Relaxed crystal structures

PdS2 (Pbca), relaxed in rev-vdW-DF2:
{"group": "Pbca", "cell": {"a": 5.506, "b": 5.587, "c": 7.472}, "sites": [["Pd", "4a", 0, 0, 0], ["S", "8c", 0.1052, 0.1106, 0.4155]]}

GeS2 (P42/nmc), relaxed in rev-vdW-DF2:
{"group": "P4_2/nmc", "origin": 1, "cell": {"a": 3.502, "c": 10.909}, "sites": [["Ge", "2a", 0, 0, 0], ["S", "4d", 0, 0.5, 0.1309]]}

TeS2 (P-3m1), relaxed in rev-vdW-DF2:
{"group": "P-3m1", "cell": {"a": 3.818, "c": 5.78}, "sites": [["Te", "1a", 0, 0, 0], ["S", "2d", "1/3", "2/3", 0.2707]]}

TeS2 (P-3), relaxed in rev-vdW-DF2:
{"group": "P-3", "cell": {"a": 6.73, "c": 5.696}, "sites": [["Te", "1a", 0, 0, 0], ["Te", "2d", "1/3", "2/3", 0.0122], ["S", "6g", 0.0397, 0.3491, 0.2698]]}

TeS2 (P-3), relaxed in r2SCAN+rVV10:
{"group": "P-3", "cell": {"a": 6.76, "c": 5.808}, "sites": [["Te", "1a", 0, 0, 0], ["Te", "2d", "1/3", "2/3", 0.0242], ["S", "6g", 0.0514, 0.3507, 0.2622]]}

TeS2 (Pbca), relaxed in rev-vdW-DF2:
{"group": "Pbca", "cell": {"a": 6.024, "b": 6.078, "c": 9.232}, "sites": [["Te", "4a", 0, 0, 0], ["S", "8c", 0.0751, 0.0757, 0.4108]]}

PoS2 (P-3m1), relaxed in rev-vdW-DF2:
{"group": "P-3m1", "cell": {"a": 3.94, "c": 5.818}, "sites": [["Po", "1a", 0, 0, 0], ["S", "2d", "1/3", "2/3", 0.2722]]}
